Relaxed structures: P63mc CdSe(0001)A on Pnma Ca2Si(100)

8 cells of CdSe(0001)A on 3 of Ca2Si(100), with [11-20] along [001]; the film is strained by +3.9% and −3.8% in the plane and −0.1% along its normal. The learned potential PET-MAD placed the film on the substrate, for up to three pairs of terminations. DFT then relaxed up to 6 Å on each side of the interface, with the rest of the substrate held and the rest of the film rigid, and the same atoms of each slab alone.

The interface (72 Ca, 56 Cd, 56 Se and 36 Si atoms), relaxed in r2SCAN+rVV10:
220
Lattice="0 8.9982 0 -14.427 0 0 0 0 60.48" pbc="T T F"
Ca -13.227 7.293 7.189
Ca -8.418 7.293 7.189
Ca -3.609 7.293 7.189
Ca -13.232 3.648 7.661
Ca -8.423 3.648 7.661
Ca -3.614 3.648 7.661
Si -10.822 5.552 8.305
Si -6.013 5.552 8.305
Si -1.204 5.552 8.305
Si -13.226 0.95 8.719
Si -8.417 0.95 8.719
Si -3.608 0.95 8.719
Ca -10.82 8.471 9.358
Ca -6.011 8.471 9.358
Ca -1.202 8.471 9.358
Ca -10.818 2.896 10.244
Ca -6.009 2.896 10.244
Ca -1.2 2.896 10.244
Ca -13.221 6.114 10.605
Ca -8.412 6.114 10.605
Ca -3.603 6.114 10.605
Ca -13.225 0.677 11.684
Ca -8.416 0.677 11.684
Ca -3.607 0.677 11.684
Si -10.82 8.062 12.343
Si -6.011 8.062 12.343
Si -1.202 8.062 12.343
Si -13.225 3.563 12.39
Si -8.416 3.563 12.39
Si -3.607 3.563 12.39
Ca -10.82 5.175 13.092
Ca -6.011 5.175 13.092
Ca -1.202 5.175 13.092
Ca -10.82 1.607 14.119
Ca -6.011 1.607 14.119
Ca -1.202 1.607 14.119
Ca -13.225 7.391 14.41
Ca -8.416 7.391 14.41
Ca -3.607 7.391 14.41
Ca -13.225 3.823 15.436
Ca -8.416 3.823 15.436
Ca -3.607 3.823 15.436
Si -10.82 5.436 16.138
Si -6.011 5.436 16.138
Si -1.202 5.436 16.138
Si -13.225 0.936 16.185
Si -8.416 0.936 16.185
Si -3.607 0.936 16.185
Ca -10.82 8.322 16.887
Ca -6.011 8.322 16.887
Ca -1.202 8.322 16.887
Ca -10.82 2.892 17.914
Ca -6.011 2.892 17.914
Ca -1.202 2.892 17.914
Ca -13.225 6.106 18.205
Ca -8.416 6.106 18.205
Ca -3.607 6.106 18.205
Ca -13.225 0.676 19.231
Ca -8.416 0.676 19.231
Ca -3.607 0.676 19.231
Si -10.82 8.062 19.933
Si -6.011 8.062 19.933
Si -1.202 8.062 19.933
Si -13.225 3.563 19.98
Si -8.416 3.563 19.98
Si -3.607 3.563 19.98
Ca -10.82 5.175 20.682
Ca -6.011 5.175 20.682
Ca -1.202 5.175 20.682
Ca -10.82 1.607 21.709
Ca -6.011 1.607 21.709
Ca -1.202 1.607 21.709
Ca -13.225 7.391 22
Ca -8.416 7.391 22
Ca -3.607 7.391 22
Ca -13.225 3.823 23.026
Ca -8.416 3.823 23.026
Ca -3.607 3.823 23.026
Si -10.82 5.436 23.728
Si -6.011 5.436 23.728
Si -1.202 5.436 23.728
Si -8.417 0.936 23.825
Si -3.625 0.937 23.755
Si -13.205 0.959 23.779
Ca -10.856 8.345 24.401
Ca -6.014 8.265 24.441
Ca -1.156 8.38 24.382
Ca -6.019 2.77 25.35
Ca -1.109 2.963 25.592
Ca -10.887 3.072 25.607
Ca -13.272 6.142 25.741
Ca -3.344 6.083 25.832
Ca -8.655 6.065 25.861
Ca -3.499 0.561 26.781
Ca -8.622 0.63 26.9
Ca -13.182 0.596 26.982
Si -1.124 7.943 27.256
Si -13.222 3.563 27.429
Si -10.845 7.743 27.387
Si -6.092 8.142 27.373
Si -8.306 3.509 27.52
Si -3.611 3.483 27.552
Ca -5.94 5.265 27.91
Cd -11.688 5.466 28.401
Ca -5.988 1.802 28.675
Ca -0.89 5.376 28.736
Ca -1.351 2.185 29.464
Cd -4.68 7.932 29.548
Ca -11.035 2.53 29.568
Ca -8.569 7.024 29.616
Cd -0.57 8.228 29.829
Cd -11.663 8.294 29.896
Cd -7.945 3.685 30.161
Cd -4.144 3.923 30.205
Se -13.356 1.36 30.767
Se -6.032 6.015 30.826
Se -13.345 6.407 30.798
Se -2.843 0.145 30.917
Se -9.393 0.417 30.874
Se -10.121 4.895 30.954
Se -1.823 4.387 31.196
Se -6.012 2.257 31.294
Cd -13.415 1.859 33.417
Cd -13.445 6.523 33.436
Cd -9.746 8.927 33.446
Cd -6.219 6.467 33.492
Cd -2.737 8.838 33.541
Cd -9.99 4.47 33.599
Cd -2.428 4.314 33.735
Cd -6.256 2.123 33.885
Se -1.438 1.974 34.433
Se -8.803 2.225 34.448
Se -12.478 4.207 34.391
Se -8.691 6.643 34.383
Se -1.47 6.678 34.431
Se -12.213 8.7 34.39
Se -5.209 8.756 34.431
Se -4.97 4.351 34.457
Cd -8.566 2.072 37.059
Cd -1.352 2.072 37.059
Cd -12.172 4.322 37.059
Cd -4.959 4.322 37.059
Cd -8.566 6.571 37.059
Cd -1.352 6.571 37.059
Cd -12.172 8.821 37.059
Cd -4.959 8.821 37.059
Se -13.292 2.073 37.927
Se -6.079 2.073 37.927
Se -9.686 4.322 37.927
Se -2.472 4.322 37.927
Se -13.292 6.572 37.927
Se -6.079 6.572 37.927
Se -9.686 8.822 37.927
Se -2.472 8.822 37.927
Cd -13.348 2.072 40.58
Cd -6.134 2.072 40.58
Cd -9.741 4.322 40.58
Cd -2.528 4.322 40.58
Cd -13.348 6.571 40.58
Cd -6.134 6.571 40.58
Cd -9.741 8.821 40.58
Cd -2.528 8.821 40.58
Se -8.621 2.073 41.448
Se -1.408 2.073 41.448
Se -12.228 4.323 41.448
Se -5.014 4.323 41.448
Se -8.621 6.572 41.448
Se -1.408 6.572 41.448
Se -12.228 8.822 41.448
Se -5.014 8.822 41.448
Cd -8.566 2.072 44.1
Cd -1.352 2.072 44.1
Cd -12.172 4.322 44.1
Cd -4.959 4.322 44.1
Cd -8.566 6.571 44.1
Cd -1.352 6.571 44.1
Cd -12.172 8.821 44.1
Cd -4.959 8.821 44.1
Se -13.292 2.073 44.968
Se -6.079 2.073 44.968
Se -9.686 4.322 44.968
Se -2.472 4.322 44.968
Se -13.292 6.572 44.968
Se -6.079 6.572 44.968
Se -9.686 8.822 44.968
Se -2.472 8.822 44.968
Cd -13.348 2.072 47.62
Cd -6.134 2.072 47.62
Cd -9.741 4.322 47.62
Cd -2.528 4.322 47.62
Cd -13.348 6.571 47.62
Cd -6.134 6.571 47.62
Cd -9.741 8.821 47.62
Cd -2.528 8.821 47.62
Se -5.033 4.323 48.088
Se -12.246 8.822 48.088
Se -8.626 2.07 48.587
Se -1.413 2.075 48.584
Se -12.235 4.322 48.586
Se -8.626 6.574 48.584
Se -1.413 6.569 48.587
Se -5.021 8.822 48.586
Cd -4.726 4.303 50.564
Cd -11.939 8.802 50.564
Cd -1.321 1.908 51.3
Cd -8.543 2.236 51.305
Cd -11.948 4.322 51.278
Cd -8.534 6.407 51.3
Cd -1.33 6.735 51.305
Cd -4.735 8.821 51.278
Se -13.126 1.909 51.98
Se -5.922 2.233 51.996
Se -5.913 6.408 51.98
Se -13.135 6.732 51.996
Se -2.46 4.318 52.07
Se -9.673 8.817 52.07
Se -9.634 4.326 52.42
Se -2.421 8.825 52.42
Cd -4.86 4.325 53.31
Cd -12.073 8.825 53.31

The strained slab of P63mc CdSe(0001)A alone (56 Cd and 56 Se atoms), relaxed in r2SCAN+rVV10:
112
Lattice="0 8.9982 0 -14.427 0 0 0 0 35.84" pbc="T T F"
Cd -12.151 0.001 6.711
Se -13.666 2.076 6.689
Cd -8.787 2.076 6.724
Se -6.112 2.075 6.738
Cd -12.15 4.149 6.713
Se -2.396 4.155 6.704
Se -9.609 4.497 6.707
Cd -4.937 4.5 6.711
Se -13.326 6.575 6.738
Se -6.452 6.575 6.689
Cd -1.574 6.575 6.724
Cd -4.937 8.648 6.713
Se -9.609 8.654 6.704
Se -2.395 8.996 6.707
Cd -13.521 2.072 9.329
Cd -9.795 4.349 9.341
Cd -2.58 4.296 9.337
Cd -6.308 6.571 9.329
Cd -9.794 8.795 9.337
Cd -2.581 8.848 9.341
Cd -6.19 2.074 9.417
Cd -13.403 6.573 9.417
Se -8.71 2.073 10.248
Se -12.309 4.291 10.239
Se -5.094 4.355 10.24
Se -1.496 6.572 10.248
Se -5.096 8.79 10.239
Se -12.308 8.854 10.24
Se -1.533 2.074 10.305
Se -8.746 6.572 10.305
Cd -8.584 2.07 12.899
Cd -1.37 2.07 12.899
Cd -12.191 4.32 12.899
Cd -4.977 4.32 12.899
Cd -8.584 6.569 12.899
Cd -1.37 6.569 12.899
Cd -12.191 8.819 12.899
Cd -4.977 8.819 12.899
Se -13.311 2.071 13.768
Se -6.097 2.071 13.768
Se -9.704 4.321 13.768
Se -2.49 4.321 13.768
Se -13.311 6.57 13.768
Se -6.097 6.57 13.768
Se -9.704 8.82 13.768
Se -2.49 8.82 13.768
Cd -13.366 2.07 16.42
Cd -6.153 2.07 16.42
Cd -9.759 4.32 16.42
Cd -2.546 4.32 16.42
Cd -13.366 6.569 16.42
Cd -6.153 6.569 16.42
Cd -9.759 8.819 16.42
Cd -2.546 8.819 16.42
Se -8.639 2.071 17.288
Se -1.426 2.071 17.288
Se -12.246 4.321 17.288
Se -5.033 4.321 17.288
Se -8.639 6.57 17.288
Se -1.426 6.57 17.288
Se -12.246 8.82 17.288
Se -5.033 8.82 17.288
Cd -8.584 2.07 19.94
Cd -1.37 2.07 19.94
Cd -12.191 4.32 19.94
Cd -4.977 4.32 19.94
Cd -8.584 6.569 19.94
Cd -1.37 6.569 19.94
Cd -12.191 8.819 19.94
Cd -4.977 8.819 19.94
Se -13.311 2.071 20.808
Se -6.097 2.071 20.808
Se -9.704 4.321 20.808
Se -2.49 4.321 20.808
Se -13.311 6.57 20.808
Se -6.097 6.57 20.808
Se -9.704 8.82 20.808
Se -2.49 8.82 20.808
Cd -13.366 2.07 23.46
Cd -6.153 2.07 23.46
Cd -9.759 4.32 23.46
Cd -2.546 4.32 23.46
Cd -13.366 6.569 23.46
Cd -6.153 6.569 23.46
Cd -9.759 8.819 23.46
Cd -2.546 8.819 23.46
Se -5.051 4.321 23.928
Se -12.265 8.82 23.928
Se -8.644 2.068 24.427
Se -1.431 2.073 24.424
Se -12.253 4.321 24.426
Se -8.645 6.572 24.424
Se -1.431 6.567 24.427
Se -5.039 8.82 24.426
Cd -4.744 4.301 26.404
Cd -11.957 8.8 26.404
Cd -1.339 1.906 27.14
Cd -8.562 2.234 27.145
Cd -11.966 4.32 27.118
Cd -8.553 6.405 27.14
Cd -1.348 6.734 27.145
Cd -4.753 8.819 27.118
Se -13.144 1.907 27.82
Se -5.94 2.232 27.837
Se -5.931 6.406 27.82
Se -13.153 6.731 27.837
Se -2.478 4.316 27.91
Se -9.691 8.816 27.91
Se -9.652 4.324 28.26
Se -2.439 8.823 28.26
Cd -4.878 4.324 29.15
Cd -12.092 8.823 29.15

The interface (72 Ca, 56 Cd, 56 Se and 36 Si atoms), relaxed in r2SCAN+rVV10:
220
Lattice="0 8.9982 0 -14.427 0 0 0 0 60.48" pbc="T T F"
Ca -13.227 7.293 7.308
Ca -8.418 7.293 7.308
Ca -3.609 7.293 7.308
Ca -13.232 3.648 7.78
Ca -8.423 3.648 7.78
Ca -3.614 3.648 7.78
Si -10.822 5.552 8.424
Si -6.013 5.552 8.424
Si -1.204 5.552 8.424
Si -13.226 0.95 8.838
Si -8.417 0.95 8.838
Si -3.608 0.95 8.838
Ca -10.82 8.471 9.476
Ca -6.011 8.471 9.476
Ca -1.202 8.471 9.476
Ca -10.818 2.896 10.363
Ca -6.009 2.896 10.363
Ca -1.2 2.896 10.363
Ca -13.221 6.114 10.724
Ca -8.412 6.114 10.724
Ca -3.603 6.114 10.724
Ca -13.225 0.677 11.803
Ca -8.416 0.677 11.803
Ca -3.607 0.677 11.803
Si -13.225 3.563 12.509
Si -8.416 3.563 12.509
Si -3.607 3.563 12.509
Si -10.82 8.062 12.462
Si -6.011 8.062 12.462
Si -1.202 8.062 12.462
Ca -10.82 5.175 13.211
Ca -6.011 5.175 13.211
Ca -1.202 5.175 13.211
Ca -10.82 1.607 14.238
Ca -6.011 1.607 14.238
Ca -1.202 1.607 14.238
Ca -13.225 7.391 14.529
Ca -8.416 7.391 14.529
Ca -3.607 7.391 14.529
Ca -13.225 3.823 15.555
Ca -8.416 3.823 15.555
Ca -3.607 3.823 15.555
Si -13.225 0.936 16.304
Si -8.416 0.936 16.304
Si -3.607 0.936 16.304
Si -10.82 5.436 16.257
Si -6.011 5.436 16.257
Si -1.202 5.436 16.257
Ca -10.82 8.322 17.006
Ca -6.011 8.322 17.006
Ca -1.202 8.322 17.006
Ca -10.82 2.892 18.033
Ca -6.011 2.892 18.033
Ca -1.202 2.892 18.033
Ca -13.225 6.106 18.324
Ca -8.416 6.106 18.324
Ca -3.607 6.106 18.324
Ca -13.225 0.676 19.35
Ca -8.416 0.676 19.35
Ca -3.607 0.676 19.35
Si -13.225 3.563 20.099
Si -8.416 3.563 20.099
Si -3.607 3.563 20.099
Si -10.82 8.062 20.052
Si -6.011 8.062 20.052
Si -1.202 8.062 20.052
Ca -10.82 5.175 20.801
Ca -6.011 5.175 20.801
Ca -1.202 5.175 20.801
Ca -10.82 1.607 21.828
Ca -6.011 1.607 21.828
Ca -1.202 1.607 21.828
Ca -13.225 7.391 22.119
Ca -8.416 7.391 22.119
Ca -3.607 7.391 22.119
Ca -13.225 3.823 23.145
Ca -8.416 3.823 23.145
Ca -3.607 3.823 23.145
Si -8.36 0.938 23.81
Si -10.82 5.436 23.847
Si -6.011 5.436 23.847
Si -1.202 5.436 23.847
Si -13.296 1.003 23.946
Si -3.596 0.866 23.968
Ca -10.808 8.441 24.223
Ca -6.042 8.299 24.592
Ca -1.196 8.329 24.695
Ca -6.077 2.689 25.5
Ca -1.079 2.716 25.558
Ca -3.617 6.162 25.843
Ca -8.161 5.914 25.925
Ca -10.843 3.437 26.052
Ca -13.754 5.865 26.134
Si -10.953 6.543 26.238
Ca -12.941 0.396 26.983
Si -3.448 3.501 27.017
Ca -8.633 0.34 27.072
Ca -3.817 0.541 27.323
Si -6.165 7.768 27.509
Si -8.183 3.253 27.567
Si -1.062 7.898 27.828
Si -13.432 3.483 28.106
Ca -5.699 4.932 28.334
Se -10.88 0.006 28.812
Ca -1.651 5.059 28.829
Cd -8.953 5.263 29.082
Ca -11.913 6.314 29.056
Ca -1.153 1.571 29.206
Se -3.783 2.79 29.312
Ca -10.663 2.717 29.46
Cd -6.699 7.697 30.106
Ca -6.757 2.246 30.233
Cd -0.377 7.635 30.506
Cd -13.659 3.585 30.77
Se -6.683 5.073 30.943
Cd -10.912 0.128 31.55
Se -1.252 5.218 31.74
Se -8.276 0.335 31.769
Cd -4.004 4.923 31.754
Cd -9.82 5.431 31.758
Se -0.573 0.951 31.943
Se -12.386 6.995 31.876
Se -4.469 7.553 31.892
Cd -3.127 0.722 32.106
Se -11.55 2.731 32.11
Se -4.866 2.543 32.378
Cd -8.561 5.156 34.154
Cd -8.452 0.613 34.47
Cd -1.328 5.12 34.512
Cd -5.026 7.379 34.488
Cd -12.146 7.33 34.583
Cd -1.277 0.614 34.673
Cd -12.13 2.888 34.695
Cd -4.961 2.872 34.944
Se -11.041 0.616 35.437
Se -3.827 0.616 35.437
Se -7.434 2.865 35.437
Se -0.221 2.865 35.437
Se -11.041 5.115 35.437
Se -3.827 5.115 35.437
Se -7.434 7.364 35.437
Se -0.221 7.364 35.437
Cd -10.985 0.615 38.089
Cd -3.772 0.615 38.089
Cd -7.378 2.864 38.089
Cd -0.165 2.864 38.089
Cd -10.985 5.114 38.089
Cd -3.772 5.114 38.089
Cd -7.378 7.363 38.089
Cd -0.165 7.363 38.089
Se -8.498 0.615 38.957
Se -1.285 0.615 38.957
Se -12.105 2.865 38.957
Se -4.892 2.865 38.957
Se -8.498 5.114 38.957
Se -1.285 5.114 38.957
Se -12.105 7.364 38.957
Se -4.892 7.364 38.957
Cd -8.554 0.615 41.609
Cd -1.34 0.615 41.609
Cd -12.161 2.864 41.609
Cd -4.947 2.864 41.609
Cd -8.554 5.114 41.609
Cd -1.34 5.114 41.609
Cd -12.161 7.363 41.609
Cd -4.947 7.363 41.609
Se -11.041 0.616 42.477
Se -3.827 0.616 42.477
Se -7.434 2.865 42.477
Se -0.221 2.865 42.477
Se -11.041 5.115 42.477
Se -3.827 5.115 42.477
Se -7.434 7.364 42.477
Se -0.221 7.364 42.477
Cd -10.985 0.615 45.13
Cd -3.772 0.615 45.13
Cd -7.378 2.864 45.13
Cd -0.165 2.864 45.13
Cd -10.985 5.114 45.13
Cd -3.772 5.114 45.13
Cd -7.378 7.363 45.13
Cd -0.165 7.363 45.13
Se -8.498 0.615 45.998
Se -1.285 0.615 45.998
Se -12.105 2.865 45.998
Se -4.892 2.865 45.998
Se -8.498 5.114 45.998
Se -1.285 5.114 45.998
Se -12.105 7.364 45.998
Se -4.892 7.364 45.998
Cd -8.62 0.612 48.643
Cd -1.408 0.612 48.644
Cd -12.232 2.862 48.642
Cd -5.009 2.86 48.648
Cd -8.621 5.111 48.644
Cd -1.406 5.111 48.643
Cd -12.223 7.359 48.648
Cd -5.019 7.361 48.642
Se -11.113 0.612 49.535
Se -3.9 0.612 49.542
Se -7.5 2.862 49.519
Se -0.294 2.861 49.458
Se -11.113 5.111 49.542
Se -3.9 5.111 49.535
Se -7.508 7.361 49.458
Se -0.286 7.361 49.519
Cd -3.51 0.142 52.107
Cd -10.713 1.085 52.099
Cd -0.143 2.861 52.11
Cd -10.723 4.641 52.107
Cd -3.499 5.584 52.099
Cd -7.356 7.36 52.11
Cd -7.8 2.862 52.154
Cd -0.587 7.361 52.154
Se -8.437 0.575 53.176
Se -1.232 0.649 53.166
Se -12.177 2.858 53.235
Se -8.445 5.148 53.166
Se -1.223 5.074 53.176
Se -4.964 7.357 53.235

The strained slab of P63mc CdSe(0001)A alone (56 Cd and 56 Se atoms), relaxed in r2SCAN+rVV10:
112
Lattice="0 8.9982 0 -14.427 0 0 0 0 38.4" pbc="T T F"
Se -13.227 0.631 7.197
Se -6.013 5.13 7.199
Cd -11.028 0.631 8.732
Cd -3.813 5.13 8.732
Cd -14.322 2.597 8.789
Cd -7.11 3.162 8.789
Cd -7.108 7.096 8.79
Cd -14.323 7.662 8.787
Se -8.368 0.63 9.392
Se -1.153 5.13 9.392
Cd -3.744 0.634 9.894
Cd -10.957 5.133 9.893
Se -1.204 0.631 10.024
Se -11.98 2.833 10.011
Se -4.769 2.932 10.014
Se -8.417 5.13 10.024
Se -4.766 7.332 10.012
Se -11.982 7.431 10.014
Cd -8.552 0.629 12.2
Cd -1.339 5.128 12.199
Cd -1.279 0.629 12.641
Cd -12.152 2.857 12.625
Cd -4.938 2.9 12.627
Cd -8.492 5.128 12.642
Cd -12.152 7.399 12.627
Cd -4.938 7.356 12.625
Se -11.024 0.629 13.396
Se -3.811 0.629 13.396
Se -7.417 2.878 13.396
Se -0.204 2.878 13.396
Se -11.024 5.128 13.396
Se -3.811 5.128 13.396
Se -7.417 7.378 13.396
Se -0.204 7.378 13.396
Cd -10.969 0.628 16.048
Cd -3.755 0.628 16.048
Cd -7.362 2.878 16.048
Cd -0.148 2.878 16.048
Cd -10.969 5.127 16.048
Cd -3.755 5.127 16.048
Cd -7.362 7.377 16.048
Cd -0.148 7.377 16.048
Se -8.482 0.629 16.916
Se -1.268 0.629 16.916
Se -12.089 2.878 16.916
Se -4.875 2.878 16.916
Se -8.482 5.128 16.916
Se -1.268 5.128 16.916
Se -12.089 7.377 16.916
Se -4.875 7.377 16.916
Cd -8.537 0.628 19.569
Cd -1.324 0.628 19.569
Cd -12.144 2.878 19.569
Cd -4.931 2.878 19.569
Cd -8.537 5.127 19.569
Cd -1.324 5.127 19.569
Cd -12.144 7.377 19.569
Cd -4.931 7.377 19.569
Se -11.024 0.629 20.437
Se -3.811 0.629 20.437
Se -7.417 2.878 20.437
Se -0.204 2.878 20.437
Se -11.024 5.128 20.437
Se -3.811 5.128 20.437
Se -7.417 7.378 20.437
Se -0.204 7.378 20.437
Cd -10.969 0.628 23.089
Cd -3.755 0.628 23.089
Cd -7.362 2.878 23.089
Cd -0.148 2.878 23.089
Cd -10.969 5.127 23.089
Cd -3.755 5.127 23.089
Cd -7.362 7.377 23.089
Cd -0.148 7.377 23.089
Se -8.482 0.629 23.957
Se -1.268 0.629 23.957
Se -12.089 2.878 23.957
Se -4.875 2.878 23.957
Se -8.482 5.128 23.957
Se -1.268 5.128 23.957
Se -12.089 7.377 23.957
Se -4.875 7.377 23.957
Cd -8.603 0.625 26.603
Cd -1.391 0.625 26.604
Cd -12.216 2.875 26.602
Cd -4.993 2.873 26.608
Cd -8.605 5.125 26.604
Cd -1.39 5.124 26.603
Cd -12.206 7.372 26.608
Cd -5.002 7.374 26.602
Se -0.278 2.875 27.417
Se -7.491 7.374 27.417
Se -11.097 0.625 27.494
Se -3.883 0.625 27.501
Se -7.483 2.875 27.479
Se -11.097 5.124 27.501
Se -3.883 5.124 27.494
Se -0.27 7.374 27.479
Cd -3.493 0.155 30.066
Cd -10.696 1.098 30.058
Cd -7.784 2.876 30.113
Cd -0.127 2.874 30.07
Cd -10.706 4.654 30.066
Cd -3.482 5.597 30.058
Cd -7.34 7.373 30.07
Cd -0.57 7.375 30.113
Se -8.42 0.589 31.135
Se -1.215 0.662 31.125
Se -1.207 5.088 31.135
Se -8.429 5.161 31.125
Se -12.161 2.871 31.194
Se -4.947 7.371 31.194
